Relaxed structures: amorphous Al0.7Ho0.3O1.5 on GaN

The learned potential PET-MAD made the insulator by melting and quenching. DFT then relaxed each cell, the stacks only partly.

A periodic stack with two interfaces, and hydrogen caps where the channel is cut (Al35Ga120H18Ho15N120O84), relaxed in r2SCAN:
392
Lattice="9.5674 5.5237 0 -9.5674 5.5237 0 0 0 46.5734" pbc="T T T"
Ga -4.797 2.8 0.037
Ga -1.62 2.758 0.02
Ga 3.226 5.503 0.023
Ga 6.424 5.475 0.001
Ga 1.574 2.767 0.128
Ga -4.771 8.279 0.083
Ga 1.593 8.293 0.256
N -7.945 4.633 0.558
N -1.582 4.622 0.638
N 0.024 7.33 0.643
N 6.356 7.332 0.611
N -3.152 7.358 0.622
N -0.043 1.814 0.695
N 3.191 1.846 0.673
N -4.802 4.624 0.681
N 1.623 4.637 0.66
N 4.813 4.599 0.671
N 3.18 7.35 0.656
N -1.56 10.091 0.651
Ga -0.014 1.835 2.61
Ga -7.966 4.63 2.585
Ga -4.787 4.614 2.596
Ga -1.595 4.609 2.578
Ga 1.596 4.614 2.598
Ga 4.791 4.602 2.608
Ga -6.376 7.363 2.604
Ga -3.179 7.361 2.575
Ga -0.014 7.35 2.61
Ga 3.198 7.356 2.625
Ga 6.38 7.358 2.578
Ga -1.589 10.121 2.582
N 0 0 3.237
N -4.784 2.762 3.237
N -1.595 2.762 3.237
N 1.595 2.762 3.237
N 4.784 2.762 3.237
N -6.378 5.524 3.237
N -3.189 5.524 3.237
N 0 5.524 3.237
N 3.189 5.524 3.237
N 6.378 5.524 3.237
N -1.595 8.286 3.237
N 1.595 8.286 3.237
Ga 0 0 5.194
Ga -4.784 2.762 5.194
Ga -1.595 2.762 5.194
Ga 1.595 2.762 5.194
Ga 4.784 2.762 5.194
Ga -6.378 5.524 5.194
Ga -3.189 5.524 5.194
Ga 0 5.524 5.194
Ga 3.189 5.524 5.194
Ga 6.378 5.524 5.194
Ga -1.595 8.286 5.194
Ga 1.595 8.286 5.194
N -3.189 1.841 5.835
N 0 1.841 5.835
N 3.189 1.841 5.835
N -7.973 4.603 5.835
N -4.784 4.603 5.835
N -1.595 4.603 5.835
N 1.595 4.603 5.835
N 4.784 4.603 5.835
N 7.973 4.603 5.835
N -3.189 7.365 5.835
N 0 7.365 5.835
N 3.189 7.365 5.835
Ga -3.189 1.841 7.792
Ga 0 1.841 7.792
Ga 3.189 1.841 7.792
Ga -7.973 4.603 7.792
Ga -4.784 4.603 7.792
Ga -1.595 4.603 7.792
Ga 1.595 4.603 7.792
Ga 4.784 4.603 7.792
Ga 7.973 4.603 7.792
Ga -3.189 7.365 7.792
Ga 0 7.365 7.792
Ga 3.189 7.365 7.792
N 0 0 8.432
N -4.784 2.762 8.432
N -1.595 2.762 8.432
N 1.595 2.762 8.432
N 4.784 2.762 8.432
N -6.378 5.524 8.432
N -3.189 5.524 8.432
N 0 5.524 8.432
N 3.189 5.524 8.432
N 6.378 5.524 8.432
N -1.595 8.286 8.432
N 1.595 8.286 8.432
Ga 0 0 10.389
Ga -4.784 2.762 10.389
Ga -1.595 2.762 10.389
Ga 1.595 2.762 10.389
Ga 4.784 2.762 10.389
Ga -6.378 5.524 10.389
Ga -3.189 5.524 10.389
Ga 0 5.524 10.389
Ga 3.189 5.524 10.389
Ga 6.378 5.524 10.389
Ga -1.595 8.286 10.389
Ga 1.595 8.286 10.389
N -3.189 1.841 11.029
N 0 1.841 11.029
N 3.189 1.841 11.029
N -7.973 4.603 11.029
N -4.784 4.603 11.029
N -1.595 4.603 11.029
N 1.595 4.603 11.029
N 4.784 4.603 11.029
N 7.973 4.603 11.029
N -3.189 7.365 11.029
N 0 7.365 11.029
N 3.189 7.365 11.029
H -3.189 1.841 12.049
H 0 1.841 12.049
H 3.189 1.841 12.049
H -7.973 4.603 12.049
H -1.595 4.603 12.049
H 4.784 4.603 12.049
H -3.189 7.365 12.049
H 0 7.365 12.049
H 3.189 7.365 12.049
H -3.189 1.841 16.009
H 0 1.841 16.009
H 3.189 1.841 16.009
H -7.973 4.603 16.009
H -1.595 4.603 16.009
H 4.784 4.603 16.009
H -3.189 7.365 16.009
H 0 7.365 16.009
H 3.189 7.365 16.009
N -3.189 1.841 17.029
N 0 1.841 17.029
N 3.189 1.841 17.029
N -7.973 4.603 17.029
N -4.784 4.603 17.029
N -1.595 4.603 17.029
N 1.595 4.603 17.029
N 4.784 4.603 17.029
N 7.973 4.603 17.029
N -3.189 7.365 17.029
N 0 7.365 17.029
N 3.189 7.365 17.029
Ga 0 0 17.669
Ga -4.784 2.762 17.669
Ga -1.595 2.762 17.669
Ga 1.595 2.762 17.669
Ga 4.784 2.762 17.669
Ga -6.378 5.524 17.669
Ga -3.189 5.524 17.669
Ga 0 5.524 17.669
Ga 3.189 5.524 17.669
Ga 6.378 5.524 17.669
Ga -1.595 8.286 17.669
Ga 1.595 8.286 17.669
N 0 0 19.626
N -4.784 2.762 19.626
N -1.595 2.762 19.626
N 1.595 2.762 19.626
N 4.784 2.762 19.626
N -6.378 5.524 19.626
N -3.189 5.524 19.626
N 0 5.524 19.626
N 3.189 5.524 19.626
N 6.378 5.524 19.626
N -1.595 8.286 19.626
N 1.595 8.286 19.626
Ga -3.189 1.841 20.266
Ga 0 1.841 20.266
Ga 3.189 1.841 20.266
Ga -7.973 4.603 20.266
Ga -4.784 4.603 20.266
Ga -1.595 4.603 20.266
Ga 1.595 4.603 20.266
Ga 4.784 4.603 20.266
Ga 7.973 4.603 20.266
Ga -3.189 7.365 20.266
Ga 0 7.365 20.266
Ga 3.189 7.365 20.266
N -3.189 1.841 22.223
N 0 1.841 22.223
N 3.189 1.841 22.223
N -7.973 4.603 22.223
N -4.784 4.603 22.223
N -1.595 4.603 22.223
N 1.595 4.603 22.223
N 4.784 4.603 22.223
N 7.973 4.603 22.223
N -3.189 7.365 22.223
N 0 7.365 22.223
N 3.189 7.365 22.223
Ga 0 0 22.863
Ga -4.784 2.762 22.863
Ga -1.595 2.762 22.863
Ga 1.595 2.762 22.863
Ga 4.784 2.762 22.863
Ga -6.378 5.524 22.863
Ga -3.189 5.524 22.863
Ga 0 5.524 22.863
Ga 3.189 5.524 22.863
Ga 6.378 5.524 22.863
Ga -1.595 8.286 22.863
Ga 1.595 8.286 22.863
N 0 0 24.82
N -4.784 2.762 24.82
N -1.595 2.762 24.82
N 1.595 2.762 24.82
N 4.784 2.762 24.82
N -6.378 5.524 24.82
N -3.189 5.524 24.82
N 0 5.524 24.82
N 3.189 5.524 24.82
N 6.378 5.524 24.82
N -1.595 8.286 24.82
N 1.595 8.286 24.82
Ga -7.964 4.599 25.439
Ga -1.599 4.634 25.41
Ga 7.961 4.602 25.436
Ga 6.377 7.364 25.425
Ga 0.005 1.833 25.468
Ga 3.188 1.841 25.481
Ga -4.772 4.602 25.466
Ga 1.59 4.603 25.509
Ga 4.772 4.608 25.516
Ga -3.192 7.356 25.46
Ga -0.001 7.379 25.476
Ga 3.194 7.353 25.499
N -3.16 1.861 27.334
N 7.91 4.611 27.346
N -1.599 4.723 27.295
N -0.01 1.803 27.449
N 3.178 1.838 27.441
N -7.933 4.597 27.36
N -4.756 4.585 27.405
N -3.217 7.345 27.386
N 0.003 7.448 27.423
N 1.55 4.583 27.507
N 4.741 4.622 27.536
N 3.213 7.319 27.473
Ga -1.581 2.877 27.851
Ga -4.731 2.746 28.03
Ga -6.354 5.473 28.014
Ga 6.373 5.578 28.033
Ga -1.66 8.317 28.007
Ga 0.003 10.946 27.988
Ga 1.564 2.716 28.1
Ga -3.194 5.52 28.112
Ga -0.051 5.599 28.059
Ga -4.763 8.271 28.066
Ga 1.634 8.316 28.052
Ga 3.113 5.496 28.242
O -1.803 3.454 29.56
O -0.083 10.259 29.68
O -4.422 2.716 29.847
O -0.33 5.909 29.839
O 6.629 5.928 29.849
O -2.036 8.347 29.836
O -6.217 5.451 29.857
O -4.802 7.944 29.903
O 1.798 8.215 29.885
O 1.703 2.359 29.992
O -3.259 5.667 30.022
O 2.732 5.516 30.155
Al -6.293 7.113 30.433
Al -2.753 2.267 30.477
Al 8.163 5.364 30.572
Al -1.558 4.861 30.81
Al -3.189 7.379 30.811
Al 2.715 7.151 30.925
O -1.178 1.513 31.02
Ho -0.182 7.952 30.951
Al 0.385 2.219 31.323
Ho -4.954 4.294 31.339
O 0.014 3.957 31.488
Al 1.434 5.008 31.531
O -2.748 3.599 31.869
O -1.8 6.407 31.884
O 1.329 6.714 31.997
O 3.848 7.813 32.042
O -5.955 6.981 32.099
O -1.24 10.074 32.124
O 1.001 0.889 32.294
O -3.417 8.286 32.356
O 2.211 4.279 32.924
Al 6.779 4.278 33.049
O 5.288 5.182 33.096
O -5.823 4.775 33.345
Al -7.097 6.075 33.304
Ho 4.068 3.249 33.365
Al 9.132 5.764 33.525
Al -2.12 3.189 33.598
O -0.951 1.917 33.748
Ho 4.287 6.864 33.878
Ho -2.382 6.48 34.112
O -3.781 2.888 34.213
O -1.289 4.589 34.279
O -8.5 5.232 34.423
O 2.795 1.789 34.514
O 7.714 4.843 34.452
Ho 0.98 3.875 34.837
Al -4.956 4.173 34.764
O -3.838 8.409 34.955
O -1.223 7.869 35.272
O 3.444 8.398 35.34
O -3.935 5.454 35.43
O 3.093 4.163 35.674
Al -2.39 9.18 35.689
O 0.95 5.902 35.932
Al -8.259 6.002 36.02
Ho 0.788 8.192 36.083
O 0.844 2.164 36.349
Ho -5.438 7.536 36.289
O -6.647 5.617 36.721
O 0.268 10.265 36.884
Al 3.82 8.05 37.04
O 4.223 6.362 37.23
O 7.042 4.292 37.268
Al 3.285 4.879 37.293
O -4.264 3.281 37.581
Ho -3.031 5.041 37.649
Al 0.345 5.659 37.56
O 2.297 8.585 37.7
O -0.866 4.42 37.769
O -3.916 6.955 37.769
O 4.071 3.507 38.028
Al 8.471 4.942 38.004
O -0.23 7.242 38.015
Al -7.112 4.754 38.226
O -1.507 1.103 38.297
Ho 0.084 2.459 38.337
O 1.859 5.307 38.472
Ho 5.942 6.821 38.758
O -8.127 6.037 38.88
Al -4.505 7.986 39.02
O -0.917 9.517 39.535
Al -0.275 7.879 39.638
O -6.1 4.415 39.66
O -3.333 5.435 39.952
Al 2.155 6.1 40.098
O 1.232 2.737 40.155
O -5.723 7.336 40.158
O -3.642 2.691 40.317
O 3.864 6.197 40.256
Al -7.389 6.75 40.295
Al -4.49 4.182 40.369
O 1.332 7.683 40.369
O -3.555 8.507 40.41
O 6.517 5.602 40.512
Al -2.199 9.645 40.804
O -1.229 7.177 40.959
Al -2.707 6.264 41.382
O 1.354 5.296 41.497
Al 5.106 5.963 41.454
Al 4.498 2.715 41.601
Ho 2.475 9.226 41.562
Al 1.41 3.563 41.656
O -7.827 5.685 41.661
O -5.051 4.256 42.077
O 2.817 2.698 42.365
O 4.857 4.369 42.354
O -4.094 6.985 42.45
O -1.426 9.662 42.351
O -1.906 5.191 42.555
O 0.138 2.932 42.664
Ho 0.001 6.645 42.786
O 5.054 7.013 42.831
Ho -3.398 3.603 43.307
O 2.097 7.712 43.272
Ho 1.434 1.203 43.511
Al 3.672 7.216 43.881
Al -1.418 9.899 44.025
Al 4.944 4.47 44.086
Al -4.702 6.638 44.059
Al -0.211 3.678 44.176
O -6.309 6.025 44.649
O 6.542 4.991 44.742
O 0.061 5.371 44.658
O 9.433 5.475 44.673
O -1.137 8.294 44.721
O 4.812 2.807 44.783
O -1.73 3.014 44.781
O -3.597 5.488 44.776
O 3.7 5.605 44.774
O 4.484 8.457 44.841
O 1.157 2.845 44.967
Ga -0.025 0.014 46.525
Ga -3.193 5.501 46.55
Ga 0.027 5.509 46.51
Ga -6.324 5.562 46.466
Ga -1.552 8.248 46.495

A periodic stack with two interfaces, and hydrogen caps where the channel is cut (Al35Ga120H18Ho15N120O84), relaxed in r2SCAN:
392
Lattice="9.5674 5.5237 0 -9.5674 5.5237 0 0 0 46.8501" pbc="T T T"
Ga 3.193 5.495 0.007
Ga -6.406 5.564 0.006
Ga -3.19 5.573 0.009
Ga -0.028 5.568 0
Ga 4.774 8.221 0.036
Ga -1.52 8.334 0
Ga 1.574 8.266 -0.001
Ga 0.014 0.039 0.13
N -3.179 1.838 0.631
N -0.06 1.927 0.593
N -4.79 4.592 0.568
N 1.572 4.61 0.588
N 4.813 4.618 0.571
N 3.168 7.336 0.649
N -3.166 7.432 0.609
N 1.617 10.109 0.648
N 3.188 1.873 0.68
N 8.002 4.62 0.703
N -1.608 4.658 0.654
N 0.015 7.37 0.694
Ga -3.178 1.835 2.574
Ga -0.014 1.865 2.571
Ga 3.192 1.85 2.599
Ga -4.785 4.602 2.568
Ga -1.595 4.607 2.59
Ga 1.589 4.604 2.573
Ga 4.796 4.603 2.553
Ga 7.97 4.602 2.611
Ga -3.186 7.382 2.571
Ga 0 7.367 2.61
Ga 3.184 7.36 2.599
Ga 1.601 10.119 2.6
N 0 0 3.237
N -4.784 2.762 3.237
N -1.595 2.762 3.237
N 1.595 2.762 3.237
N 4.784 2.762 3.237
N -6.378 5.524 3.237
N -3.189 5.524 3.237
N 0 5.524 3.237
N 3.189 5.524 3.237
N 6.378 5.524 3.237
N -1.595 8.286 3.237
N 1.595 8.286 3.237
Ga 0 0 5.194
Ga -4.784 2.762 5.194
Ga -1.595 2.762 5.194
Ga 1.595 2.762 5.194
Ga 4.784 2.762 5.194
Ga -6.378 5.524 5.194
Ga -3.189 5.524 5.194
Ga 0 5.524 5.194
Ga 3.189 5.524 5.194
Ga 6.378 5.524 5.194
Ga -1.595 8.286 5.194
Ga 1.595 8.286 5.194
N -3.189 1.841 5.835
N 0 1.841 5.835
N 3.189 1.841 5.835
N -7.973 4.603 5.835
N -4.784 4.603 5.835
N -1.595 4.603 5.835
N 1.595 4.603 5.835
N 4.784 4.603 5.835
N 7.973 4.603 5.835
N -3.189 7.365 5.835
N 0 7.365 5.835
N 3.189 7.365 5.835
Ga -3.189 1.841 7.791
Ga 0 1.841 7.791
Ga 3.189 1.841 7.791
Ga -7.973 4.603 7.791
Ga -4.784 4.603 7.791
Ga -1.595 4.603 7.791
Ga 1.595 4.603 7.791
Ga 4.784 4.603 7.791
Ga 7.973 4.603 7.791
Ga -3.189 7.365 7.791
Ga 0 7.365 7.791
Ga 3.189 7.365 7.791
N 0 0 8.432
N -4.784 2.762 8.432
N -1.595 2.762 8.432
N 1.595 2.762 8.432
N 4.784 2.762 8.432
N -6.378 5.524 8.432
N -3.189 5.524 8.432
N 0 5.524 8.432
N 3.189 5.524 8.432
N 6.378 5.524 8.432
N -1.595 8.286 8.432
N 1.595 8.286 8.432
Ga 0 0 10.389
Ga -4.784 2.762 10.389
Ga -1.595 2.762 10.389
Ga 1.595 2.762 10.389
Ga 4.784 2.762 10.389
Ga -6.378 5.524 10.389
Ga -3.189 5.524 10.389
Ga 0 5.524 10.389
Ga 3.189 5.524 10.389
Ga 6.378 5.524 10.389
Ga -1.595 8.286 10.389
Ga 1.595 8.286 10.389
N -3.189 1.841 11.029
N 0 1.841 11.029
N 3.189 1.841 11.029
N -7.973 4.603 11.029
N -4.784 4.603 11.029
N -1.595 4.603 11.029
N 1.595 4.603 11.029
N 4.784 4.603 11.029
N 7.973 4.603 11.029
N -3.189 7.365 11.029
N 0 7.365 11.029
N 3.189 7.365 11.029
H -3.189 1.841 12.049
H 0 1.841 12.049
H 3.189 1.841 12.049
H -7.973 4.603 12.049
H -1.595 4.603 12.049
H 4.784 4.603 12.049
H -3.189 7.365 12.049
H 0 7.365 12.049
H 3.189 7.365 12.049
H -3.189 1.841 16.009
H 0 1.841 16.009
H 3.189 1.841 16.009
H -7.973 4.603 16.009
H -1.595 4.603 16.009
H 4.784 4.603 16.009
H -3.189 7.365 16.009
H 0 7.365 16.009
H 3.189 7.365 16.009
N -3.189 1.841 17.029
N 0 1.841 17.029
N 3.189 1.841 17.029
N -7.973 4.603 17.029
N -4.784 4.603 17.029
N -1.595 4.603 17.029
N 1.595 4.603 17.029
N 4.784 4.603 17.029
N 7.973 4.603 17.029
N -3.189 7.365 17.029
N 0 7.365 17.029
N 3.189 7.365 17.029
Ga 0 0 17.669
Ga -4.784 2.762 17.669
Ga -1.595 2.762 17.669
Ga 1.595 2.762 17.669
Ga 4.784 2.762 17.669
Ga -6.378 5.524 17.669
Ga -3.189 5.524 17.669
Ga 0 5.524 17.669
Ga 3.189 5.524 17.669
Ga 6.378 5.524 17.669
Ga -1.595 8.286 17.669
Ga 1.595 8.286 17.669
N 0 0 19.626
N -4.784 2.762 19.626
N -1.595 2.762 19.626
N 1.595 2.762 19.626
N 4.784 2.762 19.626
N -6.378 5.524 19.626
N -3.189 5.524 19.626
N 0 5.524 19.626
N 3.189 5.524 19.626
N 6.378 5.524 19.626
N -1.595 8.286 19.626
N 1.595 8.286 19.626
Ga -3.189 1.841 20.266
Ga 0 1.841 20.266
Ga 3.189 1.841 20.266
Ga -7.973 4.603 20.266
Ga -4.784 4.603 20.266
Ga -1.595 4.603 20.266
Ga 1.595 4.603 20.266
Ga 4.784 4.603 20.266
Ga 7.973 4.603 20.266
Ga -3.189 7.365 20.266
Ga 0 7.365 20.266
Ga 3.189 7.365 20.266
N -3.189 1.841 22.223
N 0 1.841 22.223
N 3.189 1.841 22.223
N -7.973 4.603 22.223
N -4.784 4.603 22.223
N -1.595 4.603 22.223
N 1.595 4.603 22.223
N 4.784 4.603 22.223
N 7.973 4.603 22.223
N -3.189 7.365 22.223
N 0 7.365 22.223
N 3.189 7.365 22.223
Ga 0 0 22.863
Ga -4.784 2.762 22.863
Ga -1.595 2.762 22.863
Ga 1.595 2.762 22.863
Ga 4.784 2.762 22.863
Ga -6.378 5.524 22.863
Ga -3.189 5.524 22.863
Ga 0 5.524 22.863
Ga 3.189 5.524 22.863
Ga 6.378 5.524 22.863
Ga -1.595 8.286 22.863
Ga 1.595 8.286 22.863
N 0 0 24.82
N -4.784 2.762 24.82
N -1.595 2.762 24.82
N 1.595 2.762 24.82
N 4.784 2.762 24.82
N -6.378 5.524 24.82
N -3.189 5.524 24.82
N 0 5.524 24.82
N 3.189 5.524 24.82
N 6.378 5.524 24.82
N -1.595 8.286 24.82
N 1.595 8.286 24.82
Ga 3.196 1.845 25.444
Ga -4.776 4.612 25.441
Ga 6.381 7.361 25.425
Ga 0.001 1.845 25.47
Ga -1.587 4.61 25.498
Ga 1.593 4.612 25.487
Ga 4.774 4.598 25.461
Ga -0.005 7.348 25.514
Ga -3.185 7.359 25.482
Ga 3.177 7.364 25.476
Ga -1.592 10.117 25.48
Ga 1.581 10.121 25.454
N 6.374 7.344 27.347
N -4.788 4.622 27.38
N 4.762 4.577 27.397
N -6.36 7.346 27.385
N -3.173 7.338 27.419
N 3.156 7.378 27.434
N 1.532 10.12 27.4
N 0.008 1.861 27.452
N -1.57 4.59 27.462
N 1.61 4.593 27.452
N -0.01 7.286 27.492
N -1.588 10.101 27.455
Ga -4.788 2.788 27.925
Ga -6.407 5.486 27.928
Ga -1.63 2.746 28.026
Ga 1.647 2.753 28.021
Ga 6.363 5.5 27.978
Ga -4.75 8.264 28.046
Ga -0.04 0.028 28.072
Ga -3.185 5.524 28.137
Ga 3.187 5.516 28.121
Ga 1.545 8.275 28.098
Ga 0.028 5.445 28.215
Ga -1.598 8.233 28.151
O -4.568 2.716 29.766
O 6.169 5.527 29.821
O -6.725 5.601 29.777
O -1.83 2.599 29.894
O 2.002 2.787 29.897
O -3.173 5.203 29.905
O 3.348 5.724 29.936
O -4.775 8.061 29.885
O 1.224 8.603 29.894
O 0.01 0.262 30.008
O -1.7 8.164 29.966
O 0.317 5.238 30.123
Al 4.81 6.572 30.343
Al -6.202 7.194 30.442
Al -8.143 4.722 30.51
Al -3.206 3.628 30.573
Al -0.959 1.489 30.987
Al 1.159 3.899 30.987
Ho 6.433 3.8 31.174
Ho -0.137 7.24 31.36
O 0.002 2.77 31.81
O 4.935 6.821 32.014
O -6.152 6.761 32.109
O 1.547 10.063 32.203
O -3.295 3.497 32.311
O 7.705 6.293 32.286
O 4.771 3.805 32.611
O -1.432 8.928 32.616
O 2.124 3.685 32.669
O 1.433 6.525 32.653
Ho 3.437 5.659 33.008
Al 6.346 7.235 33.132
Al 3.664 2.59 33.156
Ho -5.941 4.569 33.24
O -1.325 6.411 33.313
Al 0.62 3 33.471
Ho -0.024 10.355 33.78
O -4.295 5.758 34.043
Al -1.823 7.936 34.05
Ho -2.452 4.648 34.126
O 5.409 6.081 34.281
O 0.731 1.526 34.436
O -2.44 2.523 34.539
O -0.143 4.172 34.475
O 3.876 8.388 34.63
Ho 0.652 6.193 34.671
O -7.5 4.835 34.819
O -6.041 7.552 34.809
O -3.288 8.432 34.913
O -0.361 8.306 35.027
O 2.749 5.895 35.084
Al 6.259 4.737 35.179
O 7.924 5.308 35.159
Al -7.358 6.511 35.434
Al 4.271 6.711 35.627
Al -4.314 6.756 35.573
Ho -1.025 1.907 35.968
Al 3.103 9.17 36.112
O -2.658 6.015 36.151
O 5.052 5.08 36.426
O -5.581 5.322 36.375
Al -0.136 8.338 36.819
O 1.567 8.686 36.993
O 1.905 1.285 37.117
O 0.006 6.496 37.053
O 3.888 7.694 37.066
O -1.291 3.692 37.264
Al -1.471 5.432 37.374
O -4.834 7.714 37.372
Al 4.549 4.048 37.739
Al -6.075 6.352 37.736
O 7.715 6.523 37.708
O -1.352 9.031 37.888
Ho 2.191 6.692 38.192
O 3.025 4.559 38.391
Al 7.52 5.026 38.587
O 5.9 4.334 38.886
Ho -3.049 7.655 39.034
Ho -2.003 2.669 39.11
O -5.548 5.359 39.084
O -1.945 5.696 39.067
Al -5.478 3.586 39.824
O -4.022 2.572 39.87
O 2.676 8.004 39.904
O 1.223 5.753 40.171
O 7.822 5.798 40.188
O -4.973 7.848 40.312
Ho 2.402 3.853 40.377
O 2.106 1.475 40.508
O -1.687 7.934 40.642
O -0.634 2.796 40.776
Al -5.859 6.256 40.75
O 3.677 5.653 41.131
Ho -0.748 6.004 41.102
Ho 5.786 6.1 41.214
Ho 0.291 0.547 41.317
O -5.735 4.543 41.265
Al 2.351 6.873 41.332
Al 4.71 2.865 42.033
O 6.053 3.937 42.18
Al -1.936 8.662 42.197
Al -1.236 2.819 42.464
O -4.969 6.723 42.541
O 0.903 6.896 42.495
O 3.148 3.497 42.563
O -2.918 2.119 42.677
O -1.471 4.549 42.678
O 3.267 7.833 42.748
O -0.878 9.955 42.716
Al -6.315 4.133 42.831
O -7.701 5.274 42.878
O 0.041 1.737 43.08
O -1.575 7.119 43.123
O -4.803 4.363 43.767
Al -3.698 2.974 44.042
Al -1.841 5.491 44.111
Al 0.089 7.38 44.075
Al 1.404 0.971 44.16
Al -4.893 6.204 44.226
Al 3.105 3.614 44.295
Al 3.146 7.048 44.334
Al -1.16 10.291 44.418
O 4.507 2.66 44.925
O 3.111 5.33 44.905
O 1.728 2.679 44.958
O -2.297 3.486 45.041
O 6.921 5.43 45.012
O -6.494 5.889 45.041
O -0.353 5.855 45.03
O -3.282 6.019 45.029
O 1.68 7.799 45.017
O 4.675 7.625 45.085
O -0.88 8.637 45.111
O -9.362 5.634 45.156
Ga -1.699 2.864 46.738
Ga 6.447 5.53 46.749
Ga 1.583 2.754 46.836
Ga 4.787 2.77 46.776
